Relaxed structures from a DFT study of Au on Se's site in free-standing monolayer InSe

They can include metastable forms and reference structures, such as a clean host or a free molecule. Learned potentials proposed many of the starting structures, and made any amorphous part.

A slab (AuIn72Se71, net moment 1 μB), relaxed in HSE06:
144
Lattice="24.2335 0 0 -12.1167 20.9868 0 0 0 21" pbc="T T F"
Se 4.07 2.342 7.815
Se 8.099 2.332 7.816
Se 12.127 2.326 7.813
Se 16.156 2.324 7.824
Se 20.181 2.304 7.815
Se -2.004 5.823 7.848
Se 6.08 5.842 7.817
Se 10.119 5.837 7.811
Se 14.154 5.832 7.822
Se 18.191 5.822 7.844
Se 2.044 5.852 7.814
Se 0.001 9.314 7.847
Se 4.049 9.346 7.815
Se 8.095 9.342 7.81
Se 12.135 9.338 7.821
Se 16.169 9.328 7.838
Se -2.029 12.815 7.837
Se 2.009 12.817 7.83
Se 6.058 12.836 7.812
Se 10.108 12.838 7.821
Se 14.144 12.835 7.838
Se -4.053 16.32 7.838
Se -0.016 16.314 7.83
Se 4.023 16.315 7.823
Se 8.07 16.327 7.823
Se 12.119 16.34 7.843
Se -10.095 19.836 7.847
Se -6.07 19.828 7.847
Se -2.032 19.816 7.831
Se 2.004 19.811 7.824
Se 6.042 19.812 7.838
Se 10.066 19.822 7.812
Se 0.068 2.369 7.885
Se -4.035 9.311 7.852
Se -6.062 12.822 7.851
Se -8.09 16.334 7.852
In 4.04 0.031 9.1
In 8.074 0.008 9.087
In 12.106 -0.001 9.077
In 24.209 0.006 9.054
In 6.086 3.508 9.069
In 10.115 3.505 9.066
In 14.138 3.498 9.071
In 18.176 3.484 9.082
In 22.211 3.472 9.053
In 2.115 3.554 9.144
In -4.023 6.98 9.109
In 0.028 6.981 9.1
In 4.061 7.014 9.068
In 8.102 7.009 9.064
In 12.133 7.003 9.071
In 16.167 6.994 9.087
In -6.05 10.488 9.103
In -2.017 10.486 9.097
In 2.025 10.486 9.087
In 6.073 10.505 9.064
In 10.112 10.504 9.07
In 14.148 10.5 9.086
In -8.078 14.001 9.103
In -4.04 13.99 9.096
In -0.009 13.983 9.086
In 4.033 13.983 9.076
In 8.079 13.992 9.07
In 12.121 14.001 9.086
In -10.103 17.51 9.108
In -6.064 17.496 9.097
In -2.031 17.485 9.087
In 2.004 17.48 9.08
In 6.042 17.475 9.08
In 10.086 17.496 9.08
In 4.019 20.98 9.08
In 8.06 20.975 9.098
In 22.102 3.331 11.847
In 11.913 20.971 11.848
In 8.064 0.012 11.888
In 4.01 0.052 11.9
In 6.131 3.519 11.867
In 10.126 3.507 11.864
In 14.126 3.498 11.869
In 18.133 3.479 11.883
In -4.003 6.938 11.91
In 0.031 6.947 11.9
In 4.094 7.049 11.866
In 8.112 7.015 11.862
In 12.136 7.005 11.87
In 16.169 6.993 11.886
In -6.044 10.478 11.903
In -2.016 10.476 11.895
In 2.022 10.476 11.887
In 6.081 10.514 11.863
In 10.115 10.505 11.869
In 14.15 10.501 11.885
In -8.084 14.011 11.902
In -4.043 13.99 11.895
In -0.013 13.979 11.885
In 4.026 13.974 11.876
In 8.073 13.982 11.868
In 12.122 14.003 11.885
In -10.129 17.549 11.91
In -6.072 17.502 11.895
In -2.037 17.485 11.886
In 1.995 17.475 11.879
In 6.026 17.46 11.878
In 10.058 17.459 11.881
In 8.013 20.949 11.905
In -0.021 20.984 11.877
In 3.998 20.973 11.878
In 2.184 3.597 11.965
Se 8.13 2.343 13.138
Se 12.122 2.329 13.131
Se 16.12 2.316 13.137
Au 0.076 2.374 13.053
Se -1.975 5.694 13.115
Se 10.121 5.838 13.12
Se 14.144 5.827 13.129
Se 18.178 5.807 13.143
Se 6.1 5.854 13.117
Se -4.023 9.287 13.149
Se 0.001 9.297 13.135
Se 8.097 9.343 13.12
Se 12.128 9.334 13.129
Se 16.16 9.322 13.146
Se 4.075 9.369 13.137
Se -6.063 12.823 13.146
Se -2.027 12.812 13.146
Se 2.008 12.812 13.134
Se 6.059 12.831 13.131
Se 10.099 12.833 13.128
Se 14.134 12.831 13.145
Se -4.055 16.324 13.146
Se -0.02 16.312 13.137
Se 4.009 16.302 13.134
Se 8.045 16.298 13.136
Se 12.098 16.336 13.141
Se -8.105 16.356 13.148
Se -6.086 19.837 13.135
Se -2.037 19.818 13.135
Se 1.986 19.806 13.135
Se 5.996 19.785 13.142
Se -10.193 19.927 13.114
Se 20.094 2.279 13.188
Se 4.175 2.354 13.188
Se 2.108 5.941 13.19
Se 9.999 19.756 13.187

A slab (AuIn72Se71, net moment 1 μB), relaxed in HSE06:
144
Lattice="24.2335 0 0 -12.1167 20.9868 0 0 0 21" pbc="T T F"
Se -0.094 2.277 7.643
Se 4.075 2.315 7.93
Se 16.133 2.328 7.948
Se 20.145 2.309 7.865
Se -2.011 5.871 7.889
Se 2.022 5.868 7.931
Se 8.063 16.305 7.946
Se 12.117 16.32 7.95
Se -10.057 19.807 7.884
Se 6.021 19.799 7.925
Se 10.053 19.789 7.863
Se 8.061 2.34 7.995
Se 12.102 2.332 7.978
Se 6.047 5.823 8.037
Se 10.092 5.83 7.99
Se 14.132 5.832 7.972
Se 18.174 5.832 7.953
Se -4.04 9.328 7.973
Se 0.005 9.331 7.988
Se 4.037 9.309 7.997
Se 8.075 9.322 7.99
Se 12.117 9.327 7.98
Se 16.156 9.329 7.973
Se -6.06 12.823 7.98
Se -2.024 12.824 7.973
Se 2.013 12.813 7.982
Se 6.051 12.812 7.978
Se 10.097 12.82 7.969
Se 14.139 12.824 7.971
Se -8.077 16.32 7.968
Se -4.041 16.319 7.971
Se -0.012 16.316 7.973
Se 4.02 16.306 7.96
Se -6.052 19.823 7.984
Se -2.032 19.821 7.98
Se 1.996 19.813 7.96
In 1.931 3.445 8.95
In 24.225 0.003 9.05
In 22.213 3.487 9.051
In 8.059 20.975 9.131
In 8.076 0.011 9.242
In 12.106 -0.002 9.228
In 10.085 3.496 9.24
In 14.128 3.497 9.22
In 18.173 3.484 9.176
In -4.025 6.982 9.2
In -0.009 6.984 9.212
In 12.117 6.996 9.234
In 16.158 6.994 9.218
In -6.057 10.491 9.231
In -2.022 10.495 9.229
In 2.028 10.486 9.246
In 6.051 10.484 9.241
In 10.097 10.493 9.233
In 14.138 10.494 9.229
In -8.079 13.994 9.228
In -4.039 13.991 9.23
In -0.005 13.985 9.23
In 4.032 13.982 9.228
In 8.073 13.984 9.217
In 12.117 13.993 9.215
In -10.101 17.507 9.194
In -6.059 17.486 9.224
In -2.027 17.487 9.229
In 2.009 17.483 9.219
In 6.044 17.477 9.195
In 10.085 17.493 9.173
In -8.092 20.983 9.208
In 4.021 20.98 9.196
In 6.034 3.495 9.29
In 4.025 6.975 9.291
In 8.082 6.998 9.256
Au 0.406 2.56 11.131
In 2.718 3.899 11.745
In 24.16 0.046 11.923
In 22.223 3.411 11.922
In 8.054 20.974 11.932
In 4.012 0.046 12.008
In 8.077 0.004 12.042
In 10.123 3.499 12.04
In 14.153 3.497 12.018
In 18.188 3.491 11.976
In -4.003 6.952 12.002
In 0.026 6.95 12.012
In 12.132 6.999 12.033
In 16.169 6.993 12.017
In -6.047 10.482 12.03
In -2.016 10.484 12.026
In 2.022 10.491 12.046
In 6.071 10.515 12.041
In 10.108 10.505 12.032
In 14.145 10.499 12.028
In -8.082 14.006 12.027
In -4.039 13.991 12.029
In -0.007 13.987 12.029
In 4.035 13.99 12.028
In 8.085 14.006 12.015
In 12.121 14.004 12.014
In -10.118 17.542 11.996
In -6.064 17.497 12.021
In -2.027 17.486 12.028
In 2.013 17.486 12.018
In 6.05 17.484 11.994
In 10.097 17.503 11.973
In -0.003 20.984 12.027
In 4.029 20.983 11.995
In 6.116 3.484 12.091
In 8.101 7.01 12.053
In 4.057 7.055 12.092
Se 20.225 2.303 13.212
Se -1.982 5.716 13.225
Se 18.197 5.808 13.249
Se 12.109 16.353 13.246
Se 6.062 19.823 13.232
Se -10.177 19.909 13.221
Se 10.085 19.86 13.212
Se 8.14 2.318 13.331
Se 12.146 2.329 13.283
Se 16.182 2.325 13.253
Se 6.083 5.844 13.306
Se 10.121 5.832 13.296
Se 14.156 5.827 13.277
Se -4.025 9.287 13.266
Se -0.006 9.296 13.265
Se 8.092 9.347 13.297
Se 12.127 9.334 13.284
Se 16.163 9.321 13.279
Se 4.059 9.389 13.334
Se -6.063 12.824 13.276
Se -2.024 12.816 13.284
Se 2.013 12.83 13.288
Se 10.105 12.845 13.274
Se 14.134 12.836 13.277
Se 6.07 12.853 13.282
Se -4.05 16.325 13.282
Se -0.004 16.322 13.279
Se 4.039 16.329 13.269
Se 8.085 16.349 13.25
Se -8.107 16.356 13.261
Se -6.09 19.832 13.261
Se -2.019 19.814 13.286
Se 2.024 19.819 13.269
Se 4.091 2.31 13.357
Se 2.027 5.884 13.356

A slab (AuIn72Se71, charge -1), relaxed in r2SCAN+rVV10:
144
Lattice="24.0428 0 0 -12.0214 20.8217 0 0 0 21" pbc="T T F"
Se 8.051 2.317 7.762
Se 12.044 2.306 7.754
Se 16.04 2.3 7.781
Se 20.041 2.269 7.782
Se 4.032 2.351 7.797
Se -1.969 5.762 7.821
Se 2.049 5.787 7.797
Se 6.05 5.807 7.767
Se 10.061 5.801 7.751
Se 14.064 5.791 7.77
Se 18.073 5.768 7.82
Se -3.996 9.223 7.826
Se 0.007 9.216 7.833
Se 4.029 9.284 7.762
Se 8.051 9.282 7.751
Se 12.061 9.276 7.77
Se 16.058 9.257 7.803
Se -6.015 12.722 7.83
Se -2.016 12.705 7.803
Se 1.989 12.707 7.792
Se 6.015 12.748 7.754
Se 14.042 12.748 7.803
Se 10.044 12.754 7.77
Se -8.035 16.22 7.826
Se -4.03 16.194 7.803
Se -0.026 16.18 7.792
Se 3.984 16.183 7.781
Se 8.009 16.212 7.782
Se 12.028 16.238 7.818
Se -10.02 19.705 7.822
Se -6.039 19.69 7.832
Se -2.026 19.661 7.793
Se 1.982 19.651 7.782
Se 5.995 19.656 7.815
Se 9.982 19.69 7.78
Se 0.127 2.387 7.989
In 6.045 3.483 9.039
In 10.049 3.483 9.025
In 14.039 3.47 9.036
In 4.036 6.964 9.039
In 8.054 6.964 9.026
In 12.059 6.956 9.036
In 6.038 10.432 9.024
In 10.05 10.435 9.035
In 8.022 13.893 9.036
In 8.002 0.022 9.074
In 12.005 0.001 9.051
In 24.015 0.004 9.127
In 3.985 0.069 9.111
In 18.062 3.436 9.067
In 22.03 3.445 9.127
In -3.954 6.905 9.115
In 0.049 6.885 9.112
In 16.065 6.934 9.068
In -5.985 10.4 9.098
In -1.993 10.39 9.089
In 2.017 10.39 9.074
In 14.055 10.428 9.066
In -8.01 13.909 9.098
In -4.005 13.882 9.085
In -0.012 13.865 9.07
In 4 13.866 9.05
In 12.034 13.916 9.068
In -2.024 17.349 9.07
In 1.982 17.339 9.059
In 5.99 17.336 9.063
In -10.023 17.415 9.114
In -6.024 17.371 9.089
In 10.004 17.395 9.066
In 3.983 20.812 9.063
In 8.003 20.814 9.117
In 2.171 3.567 9.307
In 11.981 -0.001 11.837
In 6.139 3.504 11.818
In 10.077 3.488 11.806
In 14.017 3.472 11.818
In 4.102 7.035 11.818
In 8.078 6.977 11.808
In 12.067 6.962 11.819
In 10.059 10.439 11.819
In 6.056 10.453 11.806
In 3.986 13.846 11.836
In 8.012 13.873 11.817
In 1.962 17.327 11.843
In 5.957 17.298 11.845
In 3.934 20.801 11.846
In 7.982 0.027 11.861
In 3.93 0.105 11.903
In 23.628 0.127 11.885
In 21.943 3.048 11.886
In 17.984 3.426 11.853
In -3.904 6.811 11.902
In 0.053 6.819 11.904
In 16.07 6.935 11.851
In -5.972 10.379 11.883
In -1.995 10.373 11.871
In 2.011 10.369 11.861
In 14.06 10.43 11.85
In -8.022 13.93 11.883
In -4.01 13.879 11.869
In -0.021 13.855 11.855
In 12.037 13.919 11.851
In -2.036 17.346 11.855
In 9.957 17.331 11.852
In -6.039 17.378 11.871
In -10.079 17.504 11.902
In 7.9 20.754 11.922
In 2.255 3.617 12.152
Au 0.177 2.414 13.044
Se 8.126 2.34 13.122
Se 12.038 2.312 13.11
Se 15.962 2.29 13.122
Se -1.923 5.529 13.102
Se 18.046 5.745 13.128
Se 6.093 5.831 13.084
Se 10.069 5.803 13.086
Se 14.047 5.783 13.104
Se -3.976 9.177 13.142
Se 0.001 9.2 13.119
Se 16.042 9.247 13.137
Se 4.087 9.337 13.122
Se 8.057 9.289 13.086
Se 12.049 9.27 13.105
Se -6.017 12.72 13.134
Se -2.016 12.7 13.14
Se 1.985 12.697 13.119
Se 6.018 12.739 13.11
Se 10.028 12.744 13.103
Se 14.026 12.739 13.137
Se 7.961 16.148 13.121
Se -4.035 16.195 13.14
Se -0.036 16.173 13.124
Se 3.951 16.15 13.12
Se 11.995 16.226 13.129
Se -8.065 16.26 13.142
Se 1.937 19.638 13.119
Se 5.878 19.588 13.143
Se -6.057 19.693 13.12
Se -2.036 19.662 13.119
Se -10.198 19.862 13.1
Se 19.828 2.213 13.248
Se 4.304 2.341 13.244
Se 2.178 6.028 13.245
Se 9.827 19.534 13.249

A slab (AuIn72Se71, charge -1, net moment 2 μB), relaxed in r2SCAN+rVV10:
144
Lattice="24.0428 0 0 -12.0214 20.8217 0 0 0 21" pbc="T T F"
Se 4.002 2.303 7.814
Se 8.011 2.311 7.795
Se 12.021 2.309 7.779
Se 16.03 2.312 7.792
Se 20.038 2.3 7.807
Se -1.991 5.787 7.811
Se 1.991 5.784 7.814
Se 5.997 5.776 7.809
Se 10.015 5.782 7.773
Se 14.028 5.782 7.772
Se 18.047 5.777 7.806
Se 0 9.232 7.842
Se -4.004 9.254 7.794
Se 4.004 9.252 7.795
Se 8.012 9.252 7.773
Se 12.022 9.254 7.765
Se 16.032 9.253 7.773
Se -6.006 12.727 7.781
Se -2.002 12.72 7.799
Se 2.002 12.719 7.798
Se 6.006 12.726 7.779
Se 10.019 12.728 7.772
Se 14.026 12.728 7.773
Se -8.013 16.198 7.795
Se -4.01 16.198 7.799
Se 0 16.194 7.796
Se 4.009 16.197 7.796
Se 8.014 16.197 7.792
Se 12.023 16.211 7.807
Se -10.009 19.674 7.812
Se -6.03 19.676 7.843
Se -2.009 19.666 7.798
Se 2.007 19.665 7.796
Se 6.028 19.674 7.839
Se 10.008 19.673 7.808
Se -0.002 2.312 8.038
In 12.022 6.94 9.042
In 10.018 10.411 9.042
In 14.027 10.411 9.042
In 3.978 0.016 9.131
In 8.012 0.006 9.085
In 12.021 0.001 9.066
In 16.029 0.006 9.081
In 20.063 0.016 9.127
In 5.995 3.455 9.084
In 10.017 3.469 9.054
In 14.025 3.469 9.052
In 18.047 3.454 9.08
In -3.986 6.936 9.083
In 0 6.907 9.131
In 3.986 6.935 9.084
In 8.009 6.937 9.054
In 16.035 6.937 9.052
In -6.009 10.411 9.054
In -2.007 10.406 9.084
In 2.008 10.406 9.085
In 6.01 10.411 9.054
In -8.013 13.883 9.054
In -4.007 13.881 9.067
In 0 13.879 9.072
In 4.008 13.88 9.066
In 8.014 13.882 9.052
In 12.022 13.888 9.052
In 6.016 17.349 9.081
In -10.011 17.372 9.084
In -6.017 17.35 9.084
In -2.005 17.352 9.072
In 2.005 17.352 9.07
In 10.012 17.372 9.08
In 2.065 3.506 9.209
In 21.968 3.508 9.207
In 12.019 20.742 9.207
In 10.032 3.472 11.837
In 14.012 3.472 11.835
In 8.02 6.943 11.836
In 12.022 6.943 11.826
In 16.025 6.943 11.835
In -6.018 10.422 11.837
In 6.019 10.422 11.837
In 10.021 10.41 11.826
In 14.024 10.41 11.826
In -8.008 13.869 11.837
In 8.009 13.868 11.835
In 12.022 13.876 11.835
In 3.978 0.018 11.927
In 8.021 0.006 11.869
In 12.021 0 11.851
In 16.022 0.006 11.865
In 20.063 0.016 11.924
In 6.044 3.458 11.869
In 18.002 3.458 11.865
In 0 6.906 11.927
In -4.01 6.974 11.869
In 4.013 6.975 11.869
In -2.011 10.414 11.868
In 2.012 10.413 11.868
In -4.006 13.882 11.853
In 0.001 13.882 11.856
In 4.007 13.881 11.851
In -9.99 17.331 11.869
In -6.012 17.343 11.868
In 6.013 17.343 11.865
In 9.992 17.33 11.865
In -2.002 17.351 11.856
In 2.003 17.351 11.854
In 2.098 3.525 12.011
In 21.949 3.517 12.009
In 12.016 20.718 12.009
Au 0.005 2.314 12.977
Se 8.068 2.317 13.143
Se 12.023 2.315 13.122
Se 15.978 2.317 13.139
Se 6.03 5.795 13.118
Se 10.028 5.789 13.109
Se 14.017 5.789 13.108
Se 18.015 5.793 13.115
Se -4.035 9.297 13.143
Se 0 9.275 13.135
Se 4.037 9.298 13.143
Se 8.024 9.26 13.109
Se 12.022 9.254 13.103
Se 16.021 9.259 13.108
Se -6.011 12.724 13.123
Se -2.003 12.735 13.133
Se 2.004 12.735 13.133
Se 6.013 12.724 13.122
Se 10.019 12.715 13.108
Se 14.025 12.715 13.108
Se -7.99 16.148 13.143
Se 7.992 16.148 13.139
Se -3.997 16.189 13.134
Se 0.001 16.195 13.13
Se 3.999 16.189 13.131
Se 12.021 16.174 13.115
Se -5.993 19.655 13.135
Se -1.994 19.66 13.133
Se 1.994 19.66 13.131
Se 5.991 19.654 13.131
Se 4.136 2.304 13.235
Se 19.907 2.302 13.232
Se -2.058 5.894 13.231
Se 2.06 5.9 13.235
Se -9.949 19.562 13.232
Se 9.943 19.558 13.232

A slab (AuIn72Se71, charge -1), relaxed in HSE06:
144
Lattice="24.2335 0 0 -12.1167 20.9868 0 0 0 21" pbc="T T F"
Se 8.113 2.331 7.772
Se 12.135 2.32 7.763
Se 16.161 2.315 7.791
Se 20.192 2.285 7.799
Se 4.065 2.364 7.818
Se 2.06 5.836 7.818
Se 10.136 5.844 7.76
Se 14.17 5.834 7.783
Se 18.21 5.812 7.833
Se 6.095 5.851 7.776
Se 12.152 9.347 7.783
Se 16.181 9.328 7.821
Se 4.055 9.358 7.775
Se 8.11 9.354 7.761
Se -6.067 12.82 7.847
Se -2.038 12.802 7.824
Se 1.998 12.805 7.807
Se 6.057 12.847 7.765
Se 14.149 12.846 7.821
Se 10.118 12.852 7.784
Se -4.068 16.319 7.823
Se -0.032 16.304 7.806
Se 4.008 16.307 7.791
Se 8.066 16.336 7.792
Se 12.119 16.362 7.835
Se -6.093 19.842 7.85
Se -2.047 19.812 7.805
Se 1.99 19.802 7.79
Se 6.034 19.807 7.82
Se 10.056 19.841 7.8
Se -1.989 5.795 7.863
Se -4.031 9.292 7.85
Se 0.001 9.287 7.851
Se -8.105 16.348 7.851
Se -10.112 19.865 7.864
Se 0.128 2.405 8.012
In 6.094 3.51 9.029
In 10.125 3.508 9.011
In 14.144 3.494 9.024
In 4.068 7.019 9.031
In 8.113 7.016 9.012
In 12.148 7.007 9.024
In 6.081 10.512 9.013
In 10.123 10.514 9.025
In 4.026 13.973 9.04
In 8.078 14 9.026
In 1.991 17.473 9.048
In 6.03 17.47 9.048
In -0.022 20.984 9.038
In 4.008 20.972 9.047
In 8.062 0.018 9.065
In 24.189 0.014 9.131
In 4.019 0.069 9.116
In 18.195 3.462 9.057
In 22.205 3.453 9.13
In 0.05 6.943 9.116
In -3.997 6.955 9.115
In 16.187 6.985 9.06
In -6.038 10.481 9.094
In -2.012 10.469 9.09
In 2.027 10.47 9.068
In 14.16 10.507 9.059
In -8.078 14.015 9.094
In -4.043 13.989 9.083
In -0.017 13.973 9.064
In 12.124 14.022 9.061
In -10.111 17.546 9.117
In -6.075 17.508 9.089
In -2.044 17.483 9.063
In 10.076 17.524 9.058
In 8.055 20.973 9.103
In 2.198 3.601 9.329
In 6.181 3.531 11.821
In 10.152 3.513 11.805
In 14.122 3.497 11.818
In 8.136 7.029 11.807
In 12.155 7.014 11.82
In 4.128 7.086 11.823
In 6.099 10.533 11.806
In 10.133 10.517 11.82
In 4.014 13.956 11.838
In 8.07 13.979 11.819
In 6 17.432 11.843
In 1.974 17.463 11.844
In -0.043 20.983 11.836
In 3.961 20.964 11.842
In 8.045 0.023 11.864
In 3.966 0.104 11.92
In 23.816 0.114 11.908
In 22.107 3.076 11.907
In 18.117 3.455 11.855
In -3.948 6.872 11.914
In 0.056 6.884 11.921
In 16.191 6.988 11.856
In -6.025 10.464 11.892
In -2.012 10.454 11.884
In 2.022 10.454 11.867
In 14.165 10.51 11.855
In -8.087 14.035 11.892
In -4.047 13.987 11.879
In -0.025 13.965 11.861
In 12.127 14.026 11.857
In -6.089 17.515 11.883
In -2.055 17.481 11.86
In 10.031 17.458 11.856
In -10.161 17.632 11.916
In 7.955 20.915 11.918
In 2.256 3.636 12.204
Se 12.129 2.328 13.087
Se 16.082 2.305 13.099
Au 0.159 2.42 13.068
Se 8.188 2.356 13.097
Se -1.948 5.585 13.084
Se 10.143 5.847 13.063
Se 14.151 5.826 13.083
Se 18.18 5.788 13.115
Se 6.139 5.876 13.064
Se -4.014 9.255 13.131
Se 0.001 9.281 13.114
Se 12.139 9.34 13.085
Se 16.164 9.318 13.12
Se 4.115 9.411 13.1
Se 8.116 9.359 13.064
Se -6.068 12.82 13.124
Se -2.035 12.802 13.127
Se 1.999 12.801 13.102
Se 6.061 12.837 13.089
Se 10.102 12.84 13.083
Se 14.132 12.837 13.12
Se -4.067 16.322 13.126
Se -0.038 16.302 13.107
Se 3.98 16.279 13.098
Se 8.017 16.272 13.101
Se 12.083 16.348 13.117
Se -8.129 16.381 13.131
Se 5.921 19.741 13.117
Se -6.099 19.846 13.111
Se -2.051 19.816 13.1
Se 1.951 19.792 13.097
Se -10.273 20.005 13.089
Se 19.974 2.224 13.225
Se 4.345 2.358 13.238
Se 2.195 6.082 13.24
Se 9.893 19.682 13.227

A slab (AuIn72Se71, charge -1, net moment 2 μB), relaxed in HSE06:
144
Lattice="24.2335 0 0 -12.1167 20.9868 0 0 0 21" pbc="T T F"
Se 4.029 2.324 7.846
Se 8.074 2.33 7.81
Se 12.117 2.327 7.792
Se 16.159 2.33 7.81
Se 20.204 2.324 7.846
Se -2.008 5.825 7.846
Se 2.008 5.825 7.846
Se 6.045 5.822 7.822
Se 10.094 5.828 7.788
Se 14.139 5.828 7.788
Se 18.188 5.822 7.822
Se -4.035 9.325 7.81
Se 4.035 9.325 7.81
Se 8.075 9.325 7.788
Se 12.117 9.327 7.78
Se 16.158 9.325 7.788
Se -6.054 12.828 7.793
Se -2.018 12.821 7.811
Se 2.018 12.821 7.811
Se 6.054 12.828 7.792
Se 10.098 12.829 7.788
Se 14.136 12.829 7.788
Se -8.078 16.327 7.81
Se -4.042 16.327 7.811
Se 0 16.323 7.808
Se 4.042 16.327 7.811
Se 8.078 16.327 7.81
Se 12.117 16.338 7.822
Se -10.095 19.833 7.846
Se -2.024 19.821 7.811
Se 2.024 19.821 7.811
Se 10.095 19.833 7.846
Se 0 9.307 7.853
Se -6.076 19.831 7.853
Se 6.076 19.831 7.853
Se 0 2.332 8.051
In 10.097 3.496 9.046
In 14.136 3.496 9.046
In 8.072 6.992 9.048
In 12.117 6.995 9.035
In 16.162 6.992 9.047
In -6.057 10.494 9.046
In 6.057 10.494 9.046
In 10.096 10.494 9.035
In 14.137 10.494 9.035
In -8.077 13.992 9.046
In 8.076 13.992 9.046
In 12.117 13.998 9.047
In 4.016 0.013 9.13
In 8.075 0.005 9.076
In 12.117 0 9.057
In 16.158 0.004 9.076
In 20.217 0.013 9.13
In 6.046 3.485 9.081
In 18.188 3.485 9.08
In -4.022 6.991 9.08
In 0 6.969 9.13
In 4.022 6.991 9.081
In -2.022 10.489 9.076
In 2.022 10.489 9.076
In -4.039 13.991 9.057
In 0 13.99 9.062
In 4.039 13.991 9.057
In -10.093 17.506 9.08
In -6.064 17.489 9.076
In -2.021 17.49 9.062
In 2.021 17.49 9.062
In 6.064 17.489 9.076
In 10.093 17.506 9.08
In 2.073 3.529 9.227
In 22.16 3.529 9.227
In 12.117 20.925 9.227
In 10.112 3.498 11.843
In 14.121 3.498 11.843
In 8.082 6.998 11.845
In 12.117 6.998 11.833
In 16.151 6.998 11.845
In -6.066 10.506 11.843
In 6.066 10.506 11.843
In 10.099 10.492 11.833
In 14.134 10.492 11.833
In -8.071 13.978 11.843
In 8.071 13.978 11.843
In 12.117 13.986 11.844
In 4.022 0.009 11.938
In 8.086 0.003 11.875
In 12.117 -0.001 11.857
In 16.147 0.003 11.874
In 20.211 0.009 11.938
In 6.094 3.488 11.879
In 18.139 3.488 11.879
In -4.048 7.031 11.879
In 0 6.976 11.939
In 4.048 7.031 11.879
In -2.026 10.499 11.875
In 2.026 10.499 11.875
In -4.039 13.991 11.857
In 0 13.993 11.861
In 4.038 13.991 11.857
In -10.071 17.463 11.879
In -6.057 17.48 11.875
In -2.018 17.488 11.861
In 2.017 17.488 11.86
In 6.057 17.48 11.874
In 10.071 17.463 11.879
In 2.094 3.541 12.051
In 22.139 3.541 12.051
In 12.116 20.9 12.051
Au 0 2.332 13.089
Se 8.133 2.333 13.127
Se 12.117 2.332 13.108
Se 16.101 2.333 13.127
Se 6.079 5.842 13.109
Se 10.107 5.834 13.094
Se 14.127 5.834 13.094
Se 18.154 5.842 13.109
Se 8.086 9.333 13.094
Se 12.117 9.327 13.088
Se 16.147 9.333 13.094
Se -4.068 9.374 13.127
Se 0 9.359 13.128
Se 4.067 9.374 13.127
Se -6.058 12.825 13.108
Se -2.02 12.838 13.117
Se 2.02 12.839 13.117
Se 6.058 12.825 13.108
Se 10.096 12.815 13.094
Se 14.137 12.815 13.094
Se -8.052 16.275 13.127
Se -4.028 16.316 13.117
Se 0 16.323 13.115
Se 4.027 16.316 13.117
Se 8.051 16.275 13.127
Se 12.117 16.299 13.109
Se -6.031 19.805 13.128
Se -2.008 19.814 13.117
Se 2.008 19.814 13.117
Se 6.031 19.805 13.127
Se 4.175 2.318 13.219
Se 20.058 2.318 13.219
Se -2.076 5.955 13.22
Se 2.076 5.955 13.22
Se -10.017 19.709 13.22
Se 10.017 19.709 13.22
